Relaxed structures: amorphous Sb23Ge17Se40S20

A learned potential made each cell by melting and quenching, and DFT then relaxed it at 0 K.

A cell of the glass, with its volume free (Ge17S20Sb22Se39), relaxed in r2SCAN+rVV10:
98
Lattice="14.1338 0 0 0 14.1338 0 0 0 14.1338" pbc="T T T"
Sb 9.566 7.19 0.234
Se 0.775 12.49 0.359
Se 3.831 9.3 0.489
Se 7.771 9.137 0.679
Sb 0.752 3.919 1.212
Se 12.035 9.578 1.196
Sb 3.188 12.323 1.289
S 6.246 0.21 1.995
S 9.262 2.212 2.011
Sb 13.907 7.901 2.005
Ge 11.023 12.567 2.006
Se 5.222 6.429 2.075
Se 12.599 0.336 2.305
Sb 7.28 4.803 2.362
S 12.238 4.001 2.653
Se 9.359 6.4 2.731
Se 2.461 0.113 2.811
Sb 1.971 10.045 2.771
Ge 11.221 2.049 3.101
Ge 8.075 0.693 3.162
Ge 7.42 8.349 3.171
Se 1.187 5.414 3.3
Se 5.896 10.786 3.507
S 9.33 13.049 3.571
Se 4.425 2.91 3.719
Sb 11.77 10.13 3.75
Sb 4.709 0.318 4.065
S 12.782 7.853 4.163
S 9.225 9.353 4.326
Sb 4.043 8.882 4.572
Se 0.423 11.254 4.632
Se 0.64 2.093 4.658
Sb 13.417 4.298 4.827
S 7.223 5.143 4.922
Ge 6.182 3.243 5.263
Se 7.542 1.291 5.427
Se 10.983 2.237 5.455
Sb 7.642 10.941 5.472
Sb 11.83 13.903 5.816
Se 1.812 7.695 5.931
S 3.518 10.739 6.195
Ge 1.359 9.92 6.384
Se 2.735 14.069 6.587
Sb 3.1 4.368 6.707
Se 6.622 8.873 6.772
Ge 0.879 1.317 6.886
Se 11.326 10.07 6.879
S 9.915 13.371 7.215
S 5.195 3.104 7.265
S 13.274 0.24 7.789
Se 13.342 6.648 7.858
Se 5.662 12.453 7.889
Se 9.873 5.839 8.203
Ge 4.91 10.029 8.2
Se 1.392 3.181 8.287
Ge 12.818 8.952 8.297
Sb 7.339 4.598 8.402
S 0.515 10.315 8.424
Se 3.986 5.831 8.651
Ge 11.048 12.031 8.742
Sb 9.33 8.396 8.795
Ge 3.268 13.158 8.881
S 8.126 2.43 9.134
Se 12.323 3.169 9.273
S 8.79 11.318 9.419
Sb 1.997 7.268 9.456
Se 4.712 0.855 9.797
Sb 11.915 5.676 9.928
Sb 6.935 13.255 10.087
Se 11.55 8.878 10.306
S 0.893 5.38 10.732
S 10.371 0.342 10.768
Se 1.083 0.374 10.774
Se 8.053 7.978 11.086
Ge 11.259 2.366 11.218
Ge 7.738 2.811 11.312
Se 3.874 7.797 11.265
Sb 3.021 2.09 11.356
S 2.563 11.228 11.424
Se 5.708 4.043 11.611
Sb 8.612 10.448 11.767
Se 6.191 11.46 11.813
Se 12.805 11.865 11.811
Se 9.741 3.995 12.057
Ge 0.93 12.576 12.16
Ge 2.649 9.292 12.595
Ge 11.507 13.744 12.589
S 7.357 1.131 12.8
Ge 0.85 6.194 12.779
Se 0.397 8.547 12.77
Se 12.543 1.679 13.135
S 3.615 1.182 13.547
S 7.79 5.61 13.774
Sb 5.672 2.516 13.901
Se 13.113 5.289 13.923
Sb 5.887 7.364 13.879
Se 2.625 5.348 14.059
Se 9.807 13.056 14.054

A cell of the glass, with its volume free (Ge17S20Sb24Se41), relaxed in r2SCAN+rVV10:
102
Lattice="14.4317 0 0 0 14.4317 0 0 0 14.4317" pbc="T T T"
Se 3.771 -0.001 0.232
Ge 7.331 7.172 0.731
S 11.954 5.477 0.843
Se 1.218 5.784 0.83
Se 7.129 0.995 1.142
Sb 1.858 8.346 1.365
S 13.173 12.642 1.393
Se 13.741 8.728 1.782
Sb 0.953 1.577 1.898
Se 2.171 11.452 1.902
S 9.811 11.675 1.903
Se 6.142 11.777 1.952
Ge 5.359 14.034 1.968
S 10.819 0.924 2.15
S 5.865 6.351 2.171
Se 9.219 7.277 2.158
Se 3.207 2.894 2.354
Ge 11.344 13.211 2.514
Se 14.147 3.48 3.239
Ge 8.103 12.092 3.34
Sb 0.145 12.162 3.435
S 2.579 8.156 3.73
Sb 11.987 7.384 3.788
S 8.427 4.008 3.93
Se 4.285 0.021 4.03
Se 0.612 0.204 4.042
Ge 1.897 3.961 3.996
Sb 7.62 6.474 4.015
Se 8.007 14.186 4.297
S 12.053 9.705 4.612
S 8.206 10.231 4.61
Ge 1.736 6.346 4.684
Sb 10.86 4.358 4.819
Sb 4.186 11.949 4.821
Se 11.638 12.948 4.835
Se 13.841 6.324 5.393
Sb 10.308 0.64 5.586
Sb 6.831 2.687 5.604
Se 10.286 6.683 5.805
S 2.241 2.957 6.016
Se 5.65 4.939 6.104
S 2.173 12.093 6.157
Sb 14.028 9.166 6.494
Ge 7.101 10.572 6.532
S 5.818 12.363 6.649
S 2.634 6.582 6.738
Se 12.751 1.572 6.895
Ge 11.393 9.338 6.95
Ge 3.469 4.525 6.99
Se 5.956 8.521 6.968
Se 8.828 3.086 7.312
Se 12.842 11.435 7.457
S 9.683 13.831 7.622
Sb 1.482 14.118 7.759
Se 5.598 1.259 7.853
Sb 11.74 3.806 7.877
Se 8.541 10.625 8.403
Se 14.038 4.962 8.623
Ge 7.281 8.656 8.948
Sb 2.709 10.218 9.027
Sb 8.701 1.131 9.1
Se 0.485 8.81 9.116
Sb 12.553 0.181 9.189
Sb 3.992 13.716 9.17
Se 3.399 4.31 9.341
Se 8.392 6.657 9.414
Ge 4.973 2.548 9.719
Ge 13.413 10.729 9.811
Se 1.584 12.412 9.87
Se 0.325 1.088 10.08
Se 11.002 2.044 10.198
Se 11.573 8.995 10.412
Se 5.942 9.245 10.83
S 3.731 1.059 10.91
Se 6.854 3.32 10.871
Sb 14.423 4.174 11.039
S 1.261 6.362 11.542
Ge 9.534 7.16 11.606
S 12.147 5.107 11.694
Sb 5.557 5.676 11.763
Sb 2.607 9.253 11.818
Se 8.953 11.198 11.911
Se 6.817 13.815 11.933
Ge 7.873 9.006 12.271
Sb 11.519 10.539 12.462
Se 3.881 3.944 12.902
Se 0.363 10.105 12.946
Se 3.847 11.277 12.971
S 10.57 13.827 13.187
Sb 5.69 1.278 13.274
Se 7.771 5.719 13.291
Ge 2.547 5.848 13.31
Ge 11.711 4.053 13.601
Se 4.28 7.424 13.614
S 12.928 2.149 13.783
Se 9.559 3.053 13.903
Sb 1.645 12.246 13.855
Sb 8.29 12.959 13.902
Sb 13.102 7.314 14.055
Se 10.832 8.73 14.165
S 6.997 9.237 14.346
Ge 10.962 1.212 14.37

A cell of the glass, with its volume free (Ge17S20Sb22Se39), relaxed in r2SCAN+rVV10:
98
Lattice="14.215 0 0 0 14.215 0 0 0 14.215" pbc="T T T"
Sb 7.41 2.715 0.237
Se 6.708 6.388 0.214
Sb 0.115 11.261 0.252
S 6.847 0.277 0.427
Se 3.194 12.612 0.392
S 12.808 2.384 1.008
Se 4.824 3.04 1.011
Ge 13.727 4.392 0.959
Sb 0.906 1.466 1.087
Sb 12.499 7.833 1.135
Sb 1.767 7.615 1.265
Se 4 8.883 1.331
S 1.612 3.803 1.569
Ge 10.937 10.925 1.69
Se 8.803 11.904 1.75
Se 8.329 4.15 2.335
S 12.75 5.702 2.464
S 10.639 8.803 2.465
Se 0.072 9.034 2.686
S 5.63 12.306 2.83
Se 12.363 12.404 2.861
Se 3.11 0.35 3.335
S 3.505 6.188 3.35
Se 10.053 1.055 3.575
Sb 4.894 3.872 3.679
Sb 6.461 10.225 3.76
S 6.329 1.624 3.852
Ge 8.391 2.595 4.071
Ge 2.418 2.596 4.294
Se 4.025 9.594 4.717
Sb 5.106 13.782 4.726
Se 13.437 1.469 5.037
Sb 9.001 13.506 5.146
Se 6.831 6.951 5.175
Sb 12.589 11.17 5.199
Se 0.973 12.364 5.337
S 10.023 10.166 5.386
Sb 4.156 6.894 5.563
Sb 10.157 7.674 5.561
Sb 13.198 4.021 5.753
S 12.608 7.465 5.936
S 1.327 4.84 6.005
S 6.942 11.06 6.038
Se 8.849 3.615 6.179
Ge 0.673 0.284 6.474
S 4.996 4.194 6.477
Se 11.148 13.132 6.536
S 2.727 1.324 6.61
Ge 7.048 5.107 6.658
Se 1.504 8.764 6.685
Ge 4.977 10.327 6.797
Ge 10.036 11.036 7.642
Se 3.926 12.128 7.847
Sb 1.264 11.407 7.873
Ge 12.207 8.2 8.02
Ge 1.276 4.24 8.175
Se 9.88 7.719 8.175
Se 5.422 8.509 8.238
Se 13.133 3.793 8.312
Se 12.481 10.541 8.263
Se 0.084 13.869 8.629
Ge 1.321 7.932 8.842
Se 5.835 1.393 8.914
Se 7.316 5.499 8.937
Sb 2.514 2.065 8.983
Sb 8.416 0.62 9.121
Sb 4.919 3.981 9.247
Se 2.432 5.933 9.496
S 13.502 7.312 9.59
Se 7.067 12.776 10.144
Sb 4.594 9.899 10.24
Se 10.915 5.338 10.29
Se 1.994 9.684 10.33
Se 10.833 13.127 10.696
S 3.542 13.386 10.887
S 8.707 1.918 11.266
Ge 5.518 0.419 11.357
Se 12.608 2.095 11.56
S 4.916 7.733 11.574
Sb 8.761 5.471 11.768
Sb 8.874 11.796 11.849
Ge 10.611 0.935 11.932
Se 5.709 3.644 11.889
Se 8.844 8.105 11.871
Ge 11.909 4.311 12.159
Se 0.167 12.605 12.188
Ge 2.239 13.636 12.659
Ge 6.699 8.202 12.852
S 1.925 1.605 13.047
Se 13.965 5.279 12.965
Se 0.996 9 13.35
Sb 3.755 10.33 13.424
Sb 4.522 5.132 13.611
Se 6.47 10.4 13.735
Se 11.834 10.642 13.734
Se 10.281 4.672 13.823
S 10.445 0.56 14.133
Ge 8.703 13.38 14.063

A cell of the glass, with its volume free (Ge17S20Sb24Se41), relaxed in r2SCAN+rVV10:
102
Lattice="14.3753 0 0 0 14.3753 0 0 0 14.3753" pbc="T T T"
Ge 6.488 6.112 0
Se 0.392 3.747 0.241
Se 10.095 8.755 0.507
Sb 5.079 9.357 0.494
Ge 2.955 12.002 0.635
Sb 13.406 1.301 0.67
Sb 10.339 6.172 0.877
S 7.066 10.73 1.113
Se 11.563 13.486 1.244
Se 2.766 6.684 1.388
Se 13.642 8.026 1.707
Sb 13.701 11.888 1.654
Ge 8.209 9.007 1.9
Se 2.468 1.565 1.999
Ge 4.436 2.798 2.008
S 4.446 12.854 1.967
S 7.001 7.161 2.1
S 1.982 10.529 2.068
Se 6.429 1.414 2.153
Sb 12.989 4.786 3.061
Sb 1.318 7.709 3.316
Se 13.628 2.279 3.581
Se 4.784 4.527 3.57
Se 0.227 13.399 3.56
Se 12.284 10.455 3.695
Sb 9.936 11.776 3.815
Sb 3.183 11.77 3.924
Se 4.557 9.529 4.041
Sb 7.285 3.873 4.083
S 9.995 0.983 4.24
Se 8.783 9.472 4.177
Ge 5.921 0.627 4.362
S 0.294 5.741 4.547
S 6.632 12.879 4.477
Se 3.621 0.812 4.824
S 11.139 4.458 4.786
Ge 11.668 2.303 4.932
Sb 13.621 11.838 5.513
S 1.222 10.349 5.561
S 6.892 2.064 5.775
Se 7.397 5.866 5.811
Se 3.162 7.054 6.127
Sb 6.015 9.299 6.139
Se 10.134 12.146 6.373
Sb 9.62 0.363 6.627
Sb 2.639 4.568 6.63
Sb 11.048 7.824 6.567
Sb 6.482 12.097 6.892
Se 11.991 1.404 7.097
Se 1.342 0.946 7.166
S 4.014 12.442 7.34
Sb 3.875 0.606 7.407
Se 12.733 9.583 7.527
Ge 1.637 11.681 7.532
Se 9.101 9.157 7.697
Ge 6.767 4.934 7.87
S 0.681 4.777 8.192
Sb 4.167 8.208 8.215
Se 8.549 3.38 8.352
Se 4.588 4.038 8.37
Se 10.946 6.147 8.561
Ge 0.123 8.102 8.669
Se 2.188 9.795 9.022
Ge 9.163 7.483 9.379
Se 13.307 12.403 9.386
Se 6.58 0.139 9.58
Se 6.954 6.578 9.579
Sb 0.578 1.078 9.669
S 10.05 13.337 9.989
Sb 11.149 11.069 10.108
Ge 7.629 2.21 10.182
S 7.279 10.852 10.169
Ge 1.121 4.613 10.383
Se 2.46 2.671 10.628
Se 2.064 13.544 10.563
Ge 7.961 12.889 10.675
Se 13.204 4.142 10.936
S 13.675 8.52 10.86
Se 6.022 3.528 11.271
Se 2.541 6.245 11.36
S 9.651 8.208 11.386
S 9.39 1.954 11.508
Sb 0.016 12.357 11.762
Sb 1.433 8.611 12.006
Ge 8.164 9.815 12.285
Se 13.21 0.32 12.371
Se 11.578 11.212 12.718
Se 6.149 8.165 12.772
Se 4.571 0.077 12.989
Se 7.671 13.036 13.034
Ge 5.953 1.995 13.106
Ge 10.999 13.565 13.125
Ge 12.888 4.296 13.303
S 3.955 10.972 13.321
S 12.017 6.356 13.427
Sb 8.521 1.066 13.617
Sb 2.489 1.456 13.678
Se 8.609 5.099 13.685
Se 4.359 3.601 14.109
Sb 0.644 6.832 14.207
S 1.276 13.299 14.333
Se 11.356 2.781 14.355

A cell of the glass, with its volume free (Ge17S20Sb22Se39), relaxed in r2SCAN+rVV10:
98
Lattice="14.2447 0 0 0 14.2447 0 0 0 14.2447" pbc="T T T"
S 7.035 3.079 0.312
S 13.041 6.52 0.331
Sb 12.194 12.105 0.339
Se 3.328 2.208 0.441
Ge 4.215 14.207 0.55
Se 9.583 6.384 0.642
Se 2.151 8.262 0.766
Se 13.38 0.04 1.199
Se 6.355 13.806 1.216
Sb 11.438 3.948 1.28
Sb 8.404 8.965 1.36
S 9.99 1.902 1.502
S 2.657 12.903 1.511
S 13.315 10.388 1.726
Ge 6.799 5.647 1.758
Se 10.328 12.527 2.241
Se 13.793 3.223 2.325
Ge 11.41 0.43 2.391
Se 4.517 6.721 2.543
S 6.448 10.391 2.542
S 6.508 3.78 3.343
Se 8.104 7.287 3.467
Ge 3.083 13.157 3.683
Se 11.006 4.751 3.865
Sb 12.455 11.129 3.863
S 10.918 9.14 3.995
Se 4.626 0.67 4.069
Ge 4.792 4.939 4.115
Sb 5.949 8.665 4.072
Se 2.696 3.878 4.253
Ge 12.665 3.022 4.383
Se 11.797 0.857 4.705
S 1.09 13.422 4.663
Se 0.384 9.628 4.859
Se 3.773 11.209 4.858
Sb 0.301 5.875 5.434
Sb 8.682 4.375 5.478
S 8.075 10.654 5.457
S 8.471 1.942 5.685
Sb 3.142 1.835 5.845
Ge 9.951 9.525 5.968
Ge 1.647 11.628 6.029
S 5.363 5.812 6.071
S 13.845 3.585 6.166
Sb 3.553 7.557 6.15
S 6.665 13.391 6.719
Se 12.506 6.876 6.785
Ge 13.369 9.048 6.82
Se 11.655 10.71 7.167
Sb 5.453 2.755 7.411
Se 9.214 7.808 7.414
Ge 7.17 11.342 7.427
Se 1.815 6.237 7.499
Ge 9.692 2.013 7.585
Se 10.095 4.339 7.712
Se 11.664 0.833 7.907
Sb 5.656 8.047 8.169
S 5.284 10.504 8.253
Sb 0.075 12.07 8.638
Se 0.537 9.481 8.668
Sb 5.956 0.216 8.785
Se 8.942 11.476 8.963
Se 0.536 1.401 9.095
Se 3.688 3.508 9.159
Se 8.295 1.31 9.475
Ge 9.5 9.158 9.451
Sb 12.667 2.76 9.748
Se 7.237 5.007 9.665
Se 2.406 12.361 9.721
Se 3.909 7.21 9.865
Ge 4.974 5.135 10.319
Sb 12.025 9.236 10.639
Sb 10.275 13.794 10.645
S 7.775 8.608 10.779
Se 12.55 11.781 10.813
Se 10.759 6.058 11.237
Sb 1.663 1.951 11.416
S 5.818 1.877 11.668
S 1.066 7.664 11.714
Se 11.52 1.501 11.764
Sb 8.119 6.384 11.806
Se 4.232 9.729 11.832
Se 14.156 3.74 11.989
Ge 1.886 12.726 12.016
Se 7.361 11.791 12.111
S 0.433 0.059 12.479
Sb 8.147 2.238 12.459
Se 4.125 13.336 12.533
Se 4.465 5.224 12.667
Ge 2.21 9.237 12.894
Se 10.948 9.388 13.027
S 0.939 11.07 13.152
Sb 8.753 13.671 13.246
Ge 5.131 3.057 13.42
Ge 11.243 7.06 13.368
Sb 1.137 6.189 13.666
Sb 5.504 10.995 13.813
Se 6.538 8.329 14.005

A cell of the glass, with its volume free (Ge17S20Sb24Se41), relaxed in r2SCAN+rVV10:
102
Lattice="14.4575 0 0 0 14.4575 0 0 0 14.4575" pbc="T T T"
Ge 1.298 6.334 0.13
Se 9.657 3.848 0.238
S 11.557 7.043 0.582
Ge 4.053 4.198 0.742
Se 5.113 0.611 0.91
Se 12.995 13.56 0.935
S 1.404 1.546 1.075
Ge 9.195 6.947 1.326
Se 0.841 8.344 1.321
Se 5.653 8.054 1.588
Se 0.621 4.718 1.689
Sb 4.321 11.688 1.66
Se 9.413 9.319 2.022
Se 9.359 14.32 2.023
Sb 7.432 1.775 2.209
Se 12.385 2.53 2.218
Ge 3.231 0.763 2.288
Ge 4.9 5.888 2.537
Ge 14.095 0.695 2.731
Se 6.656 11.69 2.834
Sb 3.309 9.291 3.117
Se 2.693 13.099 3.174
Ge 10.723 1.287 3.376
Sb 0.677 6.729 3.414
Sb 7.236 9.21 3.391
S 3.117 2.565 3.621
Se 6.819 5.088 3.796
S 6.177 0.56 4.079
Se 3.155 6.246 4.236
S 1.043 9.851 4.291
Se 9.169 2.677 4.384
Se 12.03 14.389 4.872
Se 10.603 7.171 4.97
Sb 5.005 2.554 5.26
S 13.627 3.586 5.401
Se 4.44 9.808 5.534
Sb 7.971 0.115 5.818
Sb 7.036 6.291 6.137
Ge 2.237 10.431 6.065
Ge 12.803 1.712 6.316
Se 8.242 10.102 6.462
Se 1.916 12.75 6.502
Ge 10.226 8.811 6.634
S 3.646 1.109 6.686
S 11.727 10.466 6.822
Se 6.227 12.788 6.828
Se 1.321 6.472 6.936
Sb 1.058 3.796 7.086
Sb 10.929 5.645 7.092
Se 8.582 4.573 7.261
Se 4.96 5.155 7.269
Se 7.098 1.779 7.606
S 11.033 2.108 7.632
Se 0.032 0.904 7.714
Sb 9.842 11.807 7.717
Ge 5.303 0.205 7.898
Sb 0.096 11.972 8.144
Se 1.461 9.691 8.225
Sb 4.394 7.413 8.444
S 10.312 7.589 8.498
Sb 14.06 6.823 8.826
Se 14.267 4.234 9.328
S 11.796 13.603 9.513
Sb 12.402 1.569 9.632
Se 5.6 11.092 9.699
Se 6.65 7.553 9.753
S 4.471 0.042 9.937
S 8.053 13.771 9.875
Se 9.683 10.512 10
Sb 3.693 2.38 10.051
S 0.862 12.98 10.321
Se 6.048 3.481 10.469
Se 3.252 6.057 10.457
Ge 7.726 11.676 10.618
Sb 1.267 7.713 11.104
Se 10.126 2.24 11.208
Ge 2 11.04 11.436
Sb 13.014 12.947 11.529
Ge 8.992 0.264 11.649
Se 11.27 5.219 11.613
Sb 13.046 10.105 11.915
Sb 5.431 6.938 11.969
Ge 5.125 10.931 12.021
Sb 8.799 4.851 12.445
Se 3.478 2.089 12.635
Se 0.06 5.936 12.607
S 3.53 12.341 12.639
Ge 5.829 2.562 12.668
S 4.244 9.004 12.714
Se 13.561 1.819 12.843
S 10.356 13.364 12.838
Ge 10.945 7.999 12.87
Se 7.283 11.359 12.921
S 0.513 10.896 13.246
Se 7.271 0.727 13.269
Se 8.427 7.399 13.269
Se 11.275 10.315 13.732
Sb 0.541 14.343 13.819
Sb 11.311 0.939 14.123
Sb 12.061 4.772 14.098
S 3.441 6.207 14.075
S 6.221 4.16 14.192
